Relaxed surfaces of Hf4TiN5 (R-3m)

Miller indices refer to the conventional cell with roughly a = 3.2 Å, c = 38.7 Å. A slab's termination, or an adsorbate's site, needn't be the most stable one. Unless it was free, the lattice is the bulk crystal's, which may come from another functional.

A (1 0 -1 10) slab (32 Hf, 40 N and 8 Ti atoms), relaxed in r2SCAN with the first 40 atoms held:
80
Lattice="6.3385 0 0 0 15.7972 0 0 0 21.8339" pbc="T T F"
N 1.585 14.14 6.213
N 4.754 14.14 6.213
N 1.585 1.574 6.252
N 4.754 1.574 6.252
N 1.585 4.744 6.311
N 4.754 4.744 6.311
N 1.585 7.789 6.347
N 4.754 7.789 6.347
N 1.585 10.934 6.279
N 4.754 10.934 6.279
Hf 0 3.202 6.375
Hf 3.169 3.202 6.375
Hf 0 9.299 6.445
Hf 3.169 9.299 6.445
Hf 0 12.554 6.381
Hf 3.169 12.554 6.381
Hf 0 15.739 6.379
Hf 3.169 15.739 6.379
Ti 0 6.302 6.552
Ti 3.169 6.302 6.552
N 0 3.151 8.454
N 3.169 3.151 8.454
N 0 6.342 8.528
N 3.169 6.342 8.528
N 0 9.358 8.52
N 3.169 9.358 8.52
N 0 12.522 8.462
N 3.169 12.522 8.462
N 0 15.759 8.466
N 3.169 15.759 8.466
Hf 1.585 1.555 8.613
Hf 4.754 1.555 8.613
Hf 1.585 4.762 8.594
Hf 4.754 4.762 8.594
Ti 1.585 7.823 8.61
Ti 4.754 7.823 8.61
Hf 1.585 10.924 8.641
Hf 4.754 10.924 8.641
Hf 1.585 14.15 8.574
Hf 4.754 14.15 8.574
Hf 0 6.369 10.695
Hf 3.169 6.369 10.696
Ti 0 9.471 10.727
Ti 3.169 9.474 10.733
Hf 0 12.53 10.744
Hf 3.169 12.531 10.744
Hf 0 15.731 10.725
Hf 3.169 15.732 10.724
Hf 0 3.14 10.765
Hf 3.169 3.14 10.765
N 1.584 7.936 10.813
N 4.755 7.936 10.813
N 1.585 10.948 10.805
N 4.754 10.948 10.805
N 1.584 1.532 10.865
N 4.754 1.532 10.865
N 1.585 4.77 10.867
N 4.753 4.77 10.867
N 1.584 14.138 10.883
N 4.754 14.138 10.883
Ti 1.589 10.992 12.788
Ti 4.749 10.992 12.788
Hf 1.585 7.994 12.89
Hf 4.754 7.994 12.89
Hf 1.585 1.557 12.956
Hf 4.754 1.557 12.956
Hf 1.585 4.738 12.953
Hf 4.754 4.738 12.953
N 0 9.505 12.987
N 3.169 9.506 12.985
N 0 12.552 13.023
N 3.169 12.551 13.024
Hf 1.584 14.093 12.964
Hf 4.754 14.093 12.964
N 0 3.154 13.121
N 3.169 3.153 13.122
N 0 6.359 13.053
N 3.169 6.359 13.053
N 0 15.72 13.081
N 3.169 15.722 13.08
